Relaxed crystal structures

Ra2Pt (Fm-3m), relaxed in r2SCAN+rVV10:
{"group": "Fm-3m", "cell": {"a": 7.837}, "sites": [["Pt", "4a", 0, 0, 0], ["Ra", "8c", 0.25, 0.25, 0.25]]}

Ra2Ir (Fm-3m), relaxed in r2SCAN+rVV10:
{"group": "Fm-3m", "cell": {"a": 7.621}, "sites": [["Ir", "4a", 0, 0, 0], ["Ra", "8c", 0.25, 0.25, 0.25]]}

PtTl2 (Fm-3m), relaxed in r2SCAN+rVV10:
{"group": "Fm-3m", "cell": {"a": 6.606}, "sites": [["Pt", "4a", 0, 0, 0], ["Tl", "8c", 0.25, 0.25, 0.25]]}

Ba2Rh (Fm-3m), relaxed in r2SCAN+rVV10:
{"group": "Fm-3m", "cell": {"a": 7.443}, "sites": [["Rh", "4a", 0, 0, 0], ["Ba", "8c", 0.25, 0.25, 0.25]]}
